Relaxed surfaces of CuPt3Be4 (Im-3m)

Miller indices refer to the conventional cell with roughly a = 5.6 Å. A slab's termination, or an adsorbate's site, needn't be the most stable one. Unless it was free, the lattice is the bulk crystal's, which may come from another functional.

A (110) slab (12 Be, 3 Cu and 9 Pt atoms), relaxed in r2SCAN with the first 8 atoms held:
24
Lattice="4.8533 0 0 -1.6178 4.5757 0 0 0 24.1268" pbc="T T F"
Be 0.809 1.144 11.073
Pt 3.236 1.144 11.073
Pt 0 3.432 11.073
Be 2.427 3.432 11.073
Cu 0 0 13.054
Be 2.427 0 13.054
Be -0.809 2.288 13.054
Pt 1.618 2.288 13.054
Be 0.8 1.132 7.01
Be 2.435 3.444 7.01
Pt 3.194 1.174 7.192
Pt 0.042 3.402 7.192
Be 2.427 0 9.041
Be -0.809 2.288 9.041
Pt 0 0 9.144
Cu 1.618 2.288 9.115
Pt 3.194 1.173 15
Pt 0.042 3.402 15
Be 0.773 1.093 15.115
Be 2.463 3.483 15.115
Pt 0 0 16.983
Be 2.427 0 17.034
Be -0.809 2.288 17.034
Cu 1.618 2.288 16.975

A (100) slab (16 Be, 4 Cu and 12 Pt atoms), relaxed in r2SCAN:
32
Lattice="5.6041 0 0 0 5.6041 0 0 0 25.4282" pbc="T T F"
Be 1.454 1.424 7.431
Be 4.15 1.424 7.431
Cu 0 5.511 8.395
Pt 0 2.753 8.479
Pt 2.802 5.591 8.472
Pt 2.802 2.857 8.573
Be 1.382 1.355 9.803
Be 4.222 1.355 9.803
Be 1.323 4.247 9.864
Be 4.281 4.247 9.864
Pt 0 0.032 11.311
Pt 0 2.812 11.323
Cu 2.802 2.812 11.306
Pt 2.802 5.597 11.319
Be 1.421 1.408 12.727
Be 4.183 1.408 12.727
Be 1.381 4.21 12.701
Be 4.223 4.21 12.701
Cu 0 0.01 14.122
Pt 2.802 0.01 14.105
Pt 0 2.795 14.109
Pt 2.802 2.834 14.117
Be 1.479 1.445 15.564
Be 4.126 1.445 15.564
Be 1.42 4.157 15.625
Be 4.184 4.157 15.625
Pt 0 0.055 16.855
Pt 2.802 5.555 16.949
Cu 2.802 2.709 17.033
Pt 0 2.789 16.956
Be 1.348 4.226 17.997
Be 4.256 4.226 17.997

A (310) slab (24 Be, 6 Cu and 18 Pt atoms), relaxed in r2SCAN with the first 16 atoms held:
48
Lattice="5.6041 0 0 -2.8021 8.8609 0 0 0 23.967" pbc="T T F"
Be 1.401 0 10.654
Be 4.203 0 10.654
Pt 0 4.43 10.654
Pt 2.802 4.43 10.654
Be 1.401 2.658 11.54
Be 4.203 2.658 11.54
Pt 0 7.089 11.54
Cu 2.802 7.089 11.54
Pt 0 0.886 12.427
Pt 2.802 0.886 12.427
Be -1.401 5.317 12.427
Be 1.401 5.317 12.427
Cu 0 3.544 13.313
Pt 2.802 3.544 13.313
Be -1.401 7.975 13.313
Be 1.401 7.975 13.313
Pt 2.802 2.735 7.236
Pt 0 2.755 7.19
Be -1.377 6.989 7.391
Be 1.377 6.989 7.391
Be 1.402 1.05 7.89
Be 4.202 1.05 7.89
Cu 0 5.296 7.959
Pt 2.802 5.414 7.988
Be 1.397 3.564 8.838
Be 4.207 3.564 8.838
Pt 0 8.135 8.752
Pt 2.802 8.122 8.807
Be -1.386 6.231 9.707
Be 1.386 6.231 9.707
Pt 0 1.788 9.828
Cu 2.802 1.778 9.813
Pt 0 6.192 14.113
Be 1.405 1.7 14.249
Be 4.199 1.7 14.249
Pt 2.802 6.151 14.169
Cu 0 8.732 15.099
Be -1.378 4.427 15.166
Be 1.378 4.427 15.166
Pt 2.802 8.642 15.289
Pt 0 2.598 15.901
Pt 2.802 2.568 15.961
Be -1.402 6.899 16.045
Be 1.402 6.899 16.045
Be 1.417 0.956 16.581
Be 4.187 0.956 16.581
Cu 2.802 5.098 16.828
Pt 0 5.298 16.787

A (211) slab (20 Be, 5 Cu and 15 Pt atoms), relaxed in r2SCAN with the first 12 atoms held:
40
Lattice="4.8533 0 0 0 7.9254 0 0 0 25.6594" pbc="T T F"
Cu 1.618 0 11.686
Be 4.044 0 11.686
Pt 1.618 3.963 11.686
Be 4.044 3.963 11.686
Pt 0 1.981 12.83
Be 2.427 1.981 12.83
Pt 0 5.944 12.83
Be 2.427 5.944 12.83
Be 0.809 0 13.974
Pt 3.236 0 13.974
Be 0.809 3.963 13.974
Cu 3.236 3.963 13.974
Be 0.786 0 7.366
Cu 3.068 0 7.353
Be 3.967 1.991 8.239
Be 3.967 5.934 8.239
Pt 1.54 1.969 8.315
Pt 1.54 5.957 8.315
Be 2.505 3.963 9.13
Cu 0.054 3.963 9.324
Be 2.242 0 9.417
Pt 4.689 0 9.457
Be 0.806 1.98 10.5
Be 0.806 5.946 10.5
Pt 3.234 2.049 10.566
Pt 3.234 5.876 10.566
Pt 1.658 2.009 15.083
Be 4.092 1.976 15.136
Pt 1.658 5.917 15.083
Be 4.092 5.95 15.136
Cu 0.119 0 16.168
Be 2.581 0 16.252
Pt 0.098 3.963 16.281
Be 2.472 3.963 16.528
Pt 3.426 1.941 17.333
Pt 3.426 5.984 17.333
Be 0.958 2.046 17.45
Be 0.958 5.88 17.45
Pt 1.642 0 18.257
Be 4.106 0 18.405
